Relaxed crystal structures

CaRh2O4 (P2/m), relaxed in r2SCAN:
{"group": "P2/m", "cell": {"a": 5.261, "b": 3.169, "c": 5.417, "beta": 109.01}, "sites": [["Ca", "1f", 0, 0.5, 0.5], ["Rh", "1a", 0, 0, 0], ["Rh", "1e", 0.5, 0.5, 0], ["O", "2m", 0.7316, 0, 0.204], ["O", "2n", 0.2267, 0.5, 0.1957]]}

MgRh2O4 (P2/m), relaxed in r2SCAN:
{"group": "P2/m", "cell": {"a": 5.173, "b": 3.081, "c": 5.026, "beta": 108.87}, "sites": [["Mg", "1f", 0, 0.5, 0.5], ["Rh", "1a", 0, 0, 0], ["Rh", "1e", 0.5, 0.5, 0], ["O", "2m", 0.7456, 0, 0.2351], ["O", "2n", 0.2252, 0.5, 0.2217]]}

SrRh2O4 (Pmmn), relaxed in r2SCAN:
{"group": "Pmmn", "origin": 2, "cell": {"a": 3.203, "b": 10.963, "c": 5.282}, "sites": [["Sr", "2a", 0.25, 0.25, 0.925], ["Rh", "4e", 0.25, 0.0019, 0.253], ["O", "4e", 0.25, 0.09, 0.5916], ["O", "4e", 0.25, 0.906, 0.9143]]}

CaRh2O4 (Pmmn), relaxed in r2SCAN:
{"group": "Pmmn", "origin": 2, "cell": {"a": 3.156, "b": 10.431, "c": 5.269}, "sites": [["Ca", "2a", 0.25, 0.25, 0.9208], ["Rh", "4e", 0.25, 0.0041, 0.2527], ["O", "4e", 0.25, 0.0949, 0.5965], ["O", "4e", 0.25, 0.8982, 0.9223]]}

BeRh2O4 (Pnma), relaxed in r2SCAN:
{"group": "Pnma", "cell": {"a": 10.126, "b": 5.842, "c": 4.579}, "sites": [["Be", "4c", 0.095, 0.25, 0.4363], ["Rh", "4a", 0, 0, 0], ["Rh", "4c", 0.2704, 0.25, 1.0015], ["O", "4c", 0.0962, 0.25, 0.7801], ["O", "4c", 0.446, 0.25, 0.2157], ["O", "8d", 0.1619, 0.0258, 0.2671]]}

MgRh2O4 (Pnma), no spin, relaxed in r2SCAN:
{"group": "Pnma", "cell": {"a": 9.986, "b": 5.961, "c": 5.024}, "sites": [["Mg", "4c", 0.128, 0.25, 0.449], ["Rh", "4a", 0, 0, 0], ["Rh", "4c", 0.2737, 0.25, 0.9905], ["O", "4c", 0.0942, 0.25, 0.8165], ["O", "4c", 0.4481, 0.25, 0.2264], ["O", "8d", 0.1754, 0.9949, 0.2211]]}
